Relaxed structures from a DFT study of these cases:
- tricarbonyl(trimethylenemethane)ruthenium adsorbed on a full inhibitor layer of pyridine (bound by pyridine → C5H4N* + ½ H2; 4.6 per nm²) on bare Mo(110)
- the reaction Ru(tmm)(CO)3 → C7H5O3Ru* + H* (by C-H scission; Ru(tmm)(CO)3 = tricarbonyl(trimethylenemethane)ruthenium) at a full inhibitor layer of pyridine (bound by pyridine → C5H4N* + ½ H2; 4.6 per nm²) on bare Mo(110)
- the reaction Ru(tmm)(CO)3 → Ru(tmm)(CO)2* + CO* (Ru(tmm)(CO)3 = tricarbonyl(trimethylenemethane)ruthenium) at a full inhibitor layer of pyridine (bound by pyridine → C5H4N* + ½ H2; 4.6 per nm²) on bare Mo(110)
- the reaction [C5H4N]* + Ru(tmm)(CO)3 → [C5H4N]Ru(tmm)(CO)2* + CO (Ru(tmm)(CO)3 = tricarbonyl(trimethylenemethane)ruthenium) at a full inhibitor layer of pyridine (bound by pyridine → C5H4N* + ½ H2; 4.6 per nm²) on bare Mo(110)
- tricarbonyl(trimethylenemethane)ruthenium adsorbed on a full inhibitor layer of pyridine (bound by pyridine → C5H4N* + ½ H2; 4.6 per nm²), less one molecule per cell, on bare Mo(110)
- the reaction Ru(tmm)(CO)3 → C7H5O3Ru* + H* (by C-H scission; Ru(tmm)(CO)3 = tricarbonyl(trimethylenemethane)ruthenium) at a full inhibitor layer of pyridine (bound by pyridine → C5H4N* + ½ H2; 4.6 per nm²), less one molecule per cell, on bare Mo(110)

They can include metastable forms and reference structures, such as a clean host or a free molecule. Learned potentials proposed many of the starting structures, and made any amorphous part.

A slab (C37H30Mo88N6O3Ru), relaxed in r2SCAN+rVV10 with the first 44 atoms held:
165
Lattice="12.9631 0 0 -6.1003 11.8623 0 0 0 30" pbc="T T F"
Mo 6.482 0 6
Mo 9.15 0.539 6
Mo 11.819 1.078 6
Mo 1.525 1.618 6
Mo 4.194 2.157 6
Mo 6.863 2.696 6
Mo 9.532 3.235 6
Mo -0.762 3.774 6
Mo 1.906 4.314 6
Mo 4.575 4.853 6
Mo 7.244 5.392 6
Mo -3.05 5.931 6
Mo -0.381 6.47 6
Mo 2.288 7.01 6
Mo 4.957 7.549 6
Mo 7.625 8.088 6
Mo -2.669 8.627 6
Mo 0 9.166 6
Mo 2.669 9.706 6
Mo 5.338 10.245 6
Mo -4.957 10.784 6
Mo -2.288 11.323 6
Mo 0 0 8.223
Mo 2.669 0.539 8.223
Mo 5.338 1.078 8.223
Mo 8.007 1.618 8.223
Mo 10.676 2.157 8.223
Mo 0.381 2.696 8.223
Mo 3.05 3.235 8.223
Mo 5.719 3.774 8.223
Mo 8.388 4.314 8.223
Mo -1.906 4.853 8.223
Mo 0.763 5.392 8.223
Mo 3.431 5.931 8.223
Mo 6.1 6.47 8.223
Mo 8.769 7.01 8.223
Mo -1.525 7.549 8.223
Mo 1.144 8.088 8.223
Mo 3.813 8.627 8.223
Mo 6.482 9.166 8.223
Mo -3.813 9.706 8.223
Mo -1.144 10.245 8.223
Mo 1.525 10.784 8.223
Mo 4.194 11.323 8.223
Mo 11.805 1.089 10.404
Mo 1.55 1.592 10.425
Mo 4.189 2.179 10.43
Mo 6.906 2.701 10.434
Mo 9.548 3.235 10.424
Mo -0.726 3.76 10.396
Mo 1.905 4.313 10.446
Mo 4.958 7.538 10.435
Mo 7.59 8.102 10.429
Mo 2.669 9.675 10.43
Mo 5.326 10.25 10.435
Mo -4.951 10.79 10.447
Mo 0.347 11.845 10.449
Mo 9.138 0.524 10.464
Mo 4.58 4.863 10.454
Mo 7.241 5.404 10.484
Mo -3.022 5.928 10.531
Mo -0.359 6.477 10.52
Mo 2.261 7.003 10.476
Mo -2.644 8.622 10.503
Mo -2.291 11.307 10.509
Mo -0.011 9.153 10.579
Mo 0.398 2.722 12.527
Mo 2.601 0.61 12.602
Mo 5.349 1.124 12.572
Mo 8.034 1.667 12.596
Mo 10.73 2.167 12.588
Mo 3.058 3.222 12.572
Mo 5.725 3.713 12.634
Mo -1.898 4.778 12.592
Mo 3.459 5.894 12.558
Mo 8.61 7.123 12.638
Mo 3.886 8.682 12.564
Mo 6.47 9.213 12.578
Mo 4.206 11.373 12.594
Mo 6.822 11.849 12.552
Mo 8.338 4.227 12.721
Mo 0.673 5.301 12.733
Mo 6.037 6.48 12.71
Mo -3.832 9.633 12.677
Mo 1.589 10.815 12.688
Mo 1.312 8.093 12.775
Mo -1.205 10.376 12.816
Mo -1.509 7.502 13.055
C 6.947 0.323 14.205
C 4.351 4.323 14.223
C 3.156 10.254 14.222
C 7.584 10.45 14.214
C -1.105 3.014 14.304
N 9.89 5.133 14.283
C -2.998 6.519 14.31
O 1.278 6.514 14.33
N -4.758 11.734 14.279
N -0.037 3.927 14.413
N 4.725 5.699 14.359
C 0.084 7.085 14.38
N -0.492 11.781 14.399
C -1.93 9.02 14.458
N 2.54 9.012 14.451
O -2.712 10.046 14.458
C 7.565 6.478 14.781
C 8.814 7.197 14.822
C 8.862 4.406 14.874
C 7.601 5.021 14.949
H 8.609 1.348 15.126
H 4.361 11.821 15.09
C 7.545 1.146 15.206
H 3.635 2.61 15.296
H 9.106 3.455 15.32
H 6.74 6.986 15.259
H -4.079 8.164 15.297
C 3.866 10.873 15.288
H 1.827 1.531 15.427
C 3.865 3.664 15.386
H 6.626 8.942 15.433
C 4.935 0.354 15.511
C 1.436 0.521 15.484
H 10.554 1.756 15.47
C 11.41 2.415 15.516
H 6.792 4.522 15.472
C 7.138 9.897 15.455
C 0.599 4.081 15.617
H 1.442 4.754 15.612
C 4.602 6.3 15.584
H 4.88 7.344 15.613
H -2.159 11.806 15.638
C 2.634 8.478 15.715
H 2.111 7.551 15.871
Ru -0.974 7.979 15.887
C 6.835 1.594 16.297
C 0.061 9.465 16.25
C 5.504 1.178 16.448
C 3.961 10.304 16.529
C 3.781 4.292 16.605
C -0.95 2.641 16.724
C 4.158 5.649 16.7
C 3.313 9.077 16.739
O 0.628 10.347 16.738
C 7.351 10.52 16.651
C -5.018 11.807 16.665
C 0.184 3.473 16.766
H -1.558 5.244 16.845
H -3.151 6.172 16.848
H 7.308 2.219 17.047
C -2.078 6.181 16.979
H 4.922 1.466 17.314
H 4.511 10.795 17.322
H 3.449 3.749 17.482
H 1.226 0.49 17.589
H 11.632 2.174 17.625
H 4.106 6.186 17.638
H -3.237 8.487 17.604
H 7.04 10.049 17.576
H 0.712 3.668 17.691
H 0.455 6.268 17.707
H 3.311 8.598 17.71
C -1.499 7.203 17.769
C -0.07 7.21 17.816
C -2.163 8.47 17.753
H -1.75 9.29 18.329
H 0.436 7.981 18.386

A slab (C37H30Mo88N6O3Ru), relaxed in r2SCAN+rVV10 with the first 44 atoms held:
165
Lattice="12.9631 0 0 -6.1003 11.8623 0 0 0 30" pbc="T T F"
Mo 6.482 0 6
Mo 9.15 0.539 6
Mo 11.819 1.078 6
Mo 1.525 1.618 6
Mo 4.194 2.157 6
Mo 6.863 2.696 6
Mo 9.532 3.235 6
Mo -0.762 3.774 6
Mo 1.906 4.314 6
Mo 4.575 4.853 6
Mo 7.244 5.392 6
Mo -3.05 5.931 6
Mo -0.381 6.47 6
Mo 2.288 7.01 6
Mo 4.957 7.549 6
Mo 7.625 8.088 6
Mo -2.669 8.627 6
Mo 0 9.166 6
Mo 2.669 9.706 6
Mo 5.338 10.245 6
Mo -4.957 10.784 6
Mo -2.288 11.323 6
Mo 0 0 8.223
Mo 2.669 0.539 8.223
Mo 5.338 1.078 8.223
Mo 8.007 1.618 8.223
Mo 10.676 2.157 8.223
Mo 0.381 2.696 8.223
Mo 3.05 3.235 8.223
Mo 5.719 3.774 8.223
Mo 8.388 4.314 8.223
Mo -1.906 4.853 8.223
Mo 0.763 5.392 8.223
Mo 3.431 5.931 8.223
Mo 6.1 6.47 8.223
Mo 8.769 7.01 8.223
Mo -1.525 7.549 8.223
Mo 1.144 8.088 8.223
Mo 3.813 8.627 8.223
Mo 6.482 9.166 8.223
Mo -3.813 9.706 8.223
Mo -1.144 10.245 8.223
Mo 1.525 10.784 8.223
Mo 4.194 11.323 8.223
Mo 6.446 0.004 10.416
Mo 11.795 1.092 10.441
Mo 1.541 1.591 10.435
Mo 4.174 2.171 10.425
Mo 6.883 2.687 10.436
Mo 4.567 4.854 10.443
Mo -3.045 5.972 10.446
Mo 4.974 7.525 10.433
Mo 7.599 8.1 10.435
Mo -2.658 8.629 10.434
Mo 2.672 9.675 10.442
Mo -4.961 10.791 10.44
Mo 9.133 0.521 10.478
Mo 9.547 3.262 10.485
Mo -0.725 3.787 10.451
Mo 1.899 4.304 10.462
Mo 7.247 5.384 10.454
Mo 2.257 7.001 10.5
Mo 0.002 9.165 10.52
Mo 5.337 10.254 10.459
Mo -2.283 11.321 10.467
Mo -0.38 6.473 10.556
Mo 3.854 8.648 12.544
Mo 2.624 0.566 12.608
Mo 5.319 1.069 12.562
Mo 7.996 1.615 12.599
Mo 10.675 2.12 12.601
Mo 0.374 2.729 12.557
Mo 3.1 3.225 12.611
Mo 5.754 3.755 12.593
Mo 8.339 4.272 12.621
Mo 3.434 5.857 12.611
Mo 6.072 6.464 12.609
Mo 8.73 7.004 12.559
Mo 6.52 9.156 12.614
Mo -3.803 9.692 12.595
Mo 4.242 11.354 12.646
Mo 6.841 11.842 12.607
Mo -1.976 4.811 12.713
Mo -1.144 10.248 12.675
Mo 1.562 10.826 12.682
Mo 0.766 5.43 12.824
Mo 1.216 8.062 12.808
Mo -1.509 7.546 12.862
H -2.215 9.187 13.811
C 6.839 0.362 14.224
C -1.153 3.442 14.203
C 2.899 10.173 14.232
C 7.641 10.264 14.223
C 4.26 4.214 14.253
N 5.033 5.415 14.274
N 9.613 5.368 14.266
N -4.647 11.519 14.289
N -0.538 11.596 14.311
N 0.177 3.915 14.366
C -2.938 6.727 14.359
N 2.68 8.784 14.365
C 0.01 7.133 14.451
H -0.09 6.03 14.609
H 8.713 3.7 15.135
H 9.812 0.056 15.227
H 10.234 2.33 15.198
C 11.252 2.697 15.295
C 8.917 4.757 15.273
C 3.623 10.839 15.265
C 7.293 1.059 15.389
H 8.281 1.506 15.36
H 6.07 6.813 15.413
H 3.098 7.049 15.412
C 3.281 8.115 15.394
H 6.702 8.736 15.41
C 1.598 0.269 15.513
H 2.067 1.243 15.475
H 3.612 2.578 15.487
C 4.082 3.554 15.506
C 0.837 3.69 15.548
C 5.476 5.908 15.482
C -3.339 7.401 15.538
H -0.243 9.655 15.535
C 7.205 9.697 15.455
H -2.198 11.153 15.481
C -1.268 11.706 15.478
H 1.826 4.125 15.598
H -3.086 8.449 15.625
C 0.426 7.637 15.75
C 0.288 8.991 16.198
C 4.13 10.148 16.347
C 8.522 5.44 16.401
C 3.974 8.756 16.397
C 6.542 1.153 16.529
C -1.026 2.487 16.461
C 8.874 6.783 16.533
C 5.278 0.519 16.573
C 0.274 3.025 16.597
C 4.513 4.081 16.692
C 5.215 5.309 16.675
H 0.895 5.712 16.653
H 1.121 9.453 16.722
C 7.415 10.307 16.658
C -4.906 11.566 16.683
C 0.914 6.782 16.804
H 4.645 10.676 17.139
H 7.973 4.915 17.17
H 4.373 8.168 17.214
H 11.483 1.935 17.276
H 6.917 1.693 17.391
H 1.766 7.133 17.378
H 8.583 7.345 17.413
H 4.666 0.533 17.467
H 0.834 2.921 17.519
H 1.366 0.227 17.614
H 4.362 3.546 17.622
H 5.594 5.755 17.586
Ru -0.851 7.78 17.645
H 7.099 9.835 17.581
C -2.222 9.04 18.054
C -1.66 6.177 18.337
O -2.964 9.851 18.407
O -2.091 5.202 18.769
C 0.173 8.255 19.12
O 0.802 8.514 20.05

A slab (C37H30Mo88N6O3Ru), relaxed in r2SCAN+rVV10 with the first 44 atoms held:
165
Lattice="12.9631 0 0 -6.1003 11.8623 0 0 0 30" pbc="T T F"
Mo 6.482 0 6
Mo 9.15 0.539 6
Mo 11.819 1.078 6
Mo 1.525 1.618 6
Mo 4.194 2.157 6
Mo 6.863 2.696 6
Mo 9.532 3.235 6
Mo -0.762 3.774 6
Mo 1.906 4.314 6
Mo 4.575 4.853 6
Mo 7.244 5.392 6
Mo -3.05 5.931 6
Mo -0.381 6.47 6
Mo 2.288 7.01 6
Mo 4.957 7.549 6
Mo 7.625 8.088 6
Mo -2.669 8.627 6
Mo 0 9.166 6
Mo 2.669 9.706 6
Mo 5.338 10.245 6
Mo -4.957 10.784 6
Mo -2.288 11.323 6
Mo 0 0 8.223
Mo 2.669 0.539 8.223
Mo 5.338 1.078 8.223
Mo 8.007 1.618 8.223
Mo 10.676 2.157 8.223
Mo 0.381 2.696 8.223
Mo 3.05 3.235 8.223
Mo 5.719 3.774 8.223
Mo 8.388 4.314 8.223
Mo -1.906 4.853 8.223
Mo 0.763 5.392 8.223
Mo 3.431 5.931 8.223
Mo 6.1 6.47 8.223
Mo 8.769 7.01 8.223
Mo -1.525 7.549 8.223
Mo 1.144 8.088 8.223
Mo 3.813 8.627 8.223
Mo 6.482 9.166 8.223
Mo -3.813 9.706 8.223
Mo -1.144 10.245 8.223
Mo 1.525 10.784 8.223
Mo 4.194 11.323 8.223
Mo 4.186 2.166 10.42
Mo 6.873 2.684 10.431
Mo 4.571 4.858 10.441
Mo -3.043 5.958 10.438
Mo 7.633 8.104 10.415
Mo -2.651 8.592 10.398
Mo 2.678 9.683 10.438
Mo 5.345 10.257 10.442
Mo 0.377 11.858 10.45
Mo 9.114 0.536 10.453
Mo 11.792 1.081 10.467
Mo 1.524 1.592 10.46
Mo 9.537 3.251 10.474
Mo -0.735 3.775 10.472
Mo 1.904 4.306 10.47
Mo 7.243 5.394 10.454
Mo -0.383 6.46 10.532
Mo 2.272 7.001 10.451
Mo 4.966 7.551 10.469
Mo 0.008 9.159 10.508
Mo -4.962 10.786 10.483
Mo -2.29 11.304 10.474
Mo 2.636 0.651 12.627
Mo 5.326 1.091 12.576
Mo 7.997 1.616 12.602
Mo 10.683 2.147 12.613
Mo 0.331 2.73 12.603
Mo 3.094 3.24 12.609
Mo 5.743 3.766 12.59
Mo 8.371 4.263 12.595
Mo 3.433 5.918 12.612
Mo 6.084 6.462 12.601
Mo 8.74 7.033 12.568
Mo 3.837 8.614 12.572
Mo 6.452 9.119 12.641
Mo -1.199 10.283 12.63
Mo 4.213 11.359 12.605
Mo -2.009 4.873 12.699
Mo 0.771 5.409 12.733
Mo 1.212 8.095 12.675
Mo -3.842 9.677 12.655
Mo 1.583 10.748 12.697
Mo -1.485 7.517 12.817
Mo 6.884 11.809 12.756
H -2.215 9.167 13.756
C 6.863 0.317 14.192
C 4.212 4.257 14.245
C -1.209 3.517 14.251
N 0.112 4.051 14.338
N 5.096 5.377 14.268
N 9.237 5.401 14.264
N 5.189 9.612 14.327
N -0.557 11.621 14.305
C -2.822 6.497 14.35
C 0.102 7.224 14.37
C 5.494 11.001 14.358
N 1.601 0.046 14.463
C -4.515 10.52 14.472
C 1.484 9.286 14.68
H -0.147 6.292 14.881
H 0.637 9.946 14.866
C 1.1 7.936 15.14
H 7.987 4.046 15.246
H 2.367 9.653 15.197
C 7.398 0.971 15.349
H 8.435 1.295 15.311
H 4.525 7.93 15.349
H 10.133 2.74 15.446
C 8.636 4.904 15.405
H 6.292 6.644 15.415
H 1.441 1.834 15.501
H 3.395 2.691 15.477
C 11.151 3.112 15.483
C 3.968 3.611 15.496
H 1.744 4.531 15.517
C 5.596 5.813 15.482
C 4.736 8.986 15.456
H -2.172 11.197 15.548
C -1.226 11.725 15.505
C 1.464 0.759 15.62
H 11.618 0.861 15.618
C 0.744 4.12 15.557
C -2.691 7.08 15.647
C 5.284 11.67 15.582
H -2.052 7.949 15.744
H 8.188 8.795 15.746
C -4.726 9.877 15.726
C 1.782 7.365 16.257
H 1.689 6.3 16.421
C 6.673 1.106 16.503
H 2.749 7.773 16.511
C 5.385 0.528 16.581
C 8.814 5.457 16.634
C 4.541 9.653 16.637
C -1.172 3.231 16.686
C 0.146 3.751 16.721
C 4.449 4.089 16.683
C 5.274 5.237 16.67
C 4.806 11.029 16.705
C 1.356 0.152 16.836
C -3.325 6.591 16.757
C -4.796 10.601 16.886
Ru 0.181 8.495 17.333
H 7.108 1.584 17.373
H 4.815 0.545 17.501
H 8.308 5.025 17.488
H 4.175 9.113 17.5
H 11.291 2.954 17.606
H 4.238 3.572 17.612
H 5.693 5.642 17.583
H 4.632 11.574 17.625
H 1.273 0.753 17.733
H 0.672 3.883 17.657
H -3.18 7.071 17.718
H -4.894 10.099 17.84
C 1.372 9.843 17.934
C -0.39 6.891 18.126
C -1.282 9.41 18.058
O -2.193 9.963 18.511
O 2.054 10.549 18.555
O -0.622 6.001 18.835

A slab (C30H24Mo88N6), relaxed in r2SCAN+rVV10 with the first 44 atoms held:
148
Lattice="12.9631 0 0 -6.1003 11.8623 0 0 0 25" pbc="T T F"
Mo 6.482 0 6
Mo 9.15 0.539 6
Mo 11.819 1.078 6
Mo 1.525 1.618 6
Mo 4.194 2.157 6
Mo 6.863 2.696 6
Mo 9.532 3.235 6
Mo -0.762 3.774 6
Mo 1.906 4.314 6
Mo 4.575 4.853 6
Mo 7.244 5.392 6
Mo -3.05 5.931 6
Mo -0.381 6.47 6
Mo 2.288 7.01 6
Mo 4.957 7.549 6
Mo 7.625 8.088 6
Mo -2.669 8.627 6
Mo 0 9.166 6
Mo 2.669 9.706 6
Mo 5.338 10.245 6
Mo -4.957 10.784 6
Mo -2.288 11.323 6
Mo 0 0 8.223
Mo 2.669 0.539 8.223
Mo 5.338 1.078 8.223
Mo 8.007 1.618 8.223
Mo 10.676 2.157 8.223
Mo 0.381 2.696 8.223
Mo 3.05 3.235 8.223
Mo 5.719 3.774 8.223
Mo 8.388 4.314 8.223
Mo -1.906 4.853 8.223
Mo 0.763 5.392 8.223
Mo 3.431 5.931 8.223
Mo 6.1 6.47 8.223
Mo 8.769 7.01 8.223
Mo -1.525 7.549 8.223
Mo 1.144 8.088 8.223
Mo 3.813 8.627 8.223
Mo 6.482 9.166 8.223
Mo -3.813 9.706 8.223
Mo -1.144 10.245 8.223
Mo 1.525 10.784 8.223
Mo 4.194 11.323 8.223
Mo 4.188 2.164 10.433
Mo 6.872 2.686 10.447
Mo 4.58 4.859 10.446
Mo -3.053 5.95 10.423
Mo 2.267 7.023 10.448
Mo 7.636 8.102 10.408
Mo -2.644 8.604 10.406
Mo 9.129 0.546 10.451
Mo 11.803 1.081 10.483
Mo 1.532 1.592 10.47
Mo 9.539 3.25 10.478
Mo -0.735 3.76 10.462
Mo 1.91 4.317 10.474
Mo 7.245 5.393 10.463
Mo -0.392 6.453 10.48
Mo 4.959 7.554 10.479
Mo -0.001 9.169 10.459
Mo 2.678 9.698 10.466
Mo 5.342 10.254 10.467
Mo -4.961 10.783 10.489
Mo -2.29 11.307 10.477
Mo 0.376 11.854 10.455
Mo 5.318 1.077 12.614
Mo 8.001 1.609 12.619
Mo 10.691 2.159 12.628
Mo 0.346 2.74 12.612
Mo 3.109 3.23 12.611
Mo 5.746 3.764 12.611
Mo 8.393 4.292 12.609
Mo 3.393 5.923 12.646
Mo 6.091 6.485 12.6
Mo 8.756 7.064 12.581
Mo -1.531 7.546 12.624
Mo 1.142 8.057 12.589
Mo 3.761 8.626 12.622
Mo -3.829 9.7 12.637
Mo -1.139 10.224 12.629
Mo 1.528 10.776 12.621
Mo 4.204 11.389 12.612
Mo 2.663 0.646 12.654
Mo -1.948 4.871 12.658
Mo 0.808 5.424 12.676
Mo 6.457 9.1 12.655
Mo 6.874 11.809 12.783
C 6.943 0.452 14.229
C 4.191 4.294 14.237
C -2.611 6.458 14.235
C -1.162 3.572 14.252
N 0.117 4.206 14.341
N 5.064 5.43 14.254
N 9.259 5.538 14.252
N 5.16 9.58 14.269
N -0.257 11.406 14.263
C 5.514 10.957 14.359
N 1.594 0.078 14.472
C -4.316 10.564 14.5
H 4.17 7.926 15.093
C 4.331 8.995 15.199
H 10.223 2.701 15.436
H 7.868 4.488 15.398
H 6.175 6.775 15.405
H -1.676 10.401 15.422
C 7.379 0.984 15.483
H 8.224 1.666 15.465
H 1.209 1.858 15.471
H 3.343 2.754 15.486
C 11.217 3.136 15.481
C 3.938 3.663 15.497
H 1.653 4.913 15.549
C 8.694 5.19 15.465
C 5.528 5.904 15.472
C -2.157 6.95 15.499
H -1.31 7.631 15.491
C -0.838 11.09 15.482
C 5.049 11.635 15.501
C 1.354 0.793 15.611
H 11.466 0.797 15.636
C 0.709 4.383 15.571
H -4.31 8.845 15.814
C -4.431 9.921 15.77
C 3.838 9.706 16.276
C 4.225 11.033 16.45
C 6.779 0.662 16.665
C -1.121 3.3 16.686
C 0.136 3.955 16.732
C 4.431 4.144 16.677
C 5.233 5.313 16.659
C 9.132 5.682 16.654
C -2.74 6.587 16.679
C -0.411 11.615 16.659
C 1.283 0.193 16.834
C -4.665 10.648 16.907
H 3.175 9.208 16.972
H 3.873 11.602 17.302
H 7.128 1.091 17.597
H 11.363 2.969 17.601
H 4.229 3.627 17.608
H 8.638 5.369 17.566
H 5.64 5.734 17.57
H -2.372 6.977 17.62
H -0.917 11.334 17.573
H 1.082 0.789 17.714
H 0.644 4.138 17.67
H -4.738 10.148 17.868
